Relaxed crystal structures

Cr7C5 (Pnma), relaxed in PBEsol:
{"group": "Pnma", "cell": {"a": 5.558, "b": 2.769, "c": 26.408}, "sites": [["Cr", "4c", 0.8602, 0.25, 0.0279], ["Cr", "4c", 0.3825, 0.25, 0.0425], ["Cr", "4c", 0.6739, 0.75, 0.1066], ["Cr", "4c", 0.0669, 0.25, 0.1116], ["Cr", "4c", 0.3186, 0.75, 0.1729], ["Cr", "4c", 0.7106, 0.25, 0.1856], ["Cr", "4c", -0.0003, 0.75, 0.2401], ["C", "4c", 0.6233, 0.75, 0.0341], ["C", "4c", 0.1064, 0.75, 0.0539], ["C", "4c", 0.4305, 0.25, 0.1243], ["C", "4c", 0.9537, 0.75, 0.1635], ["C", "4c", 0.2785, 0.25, 0.2312]]}
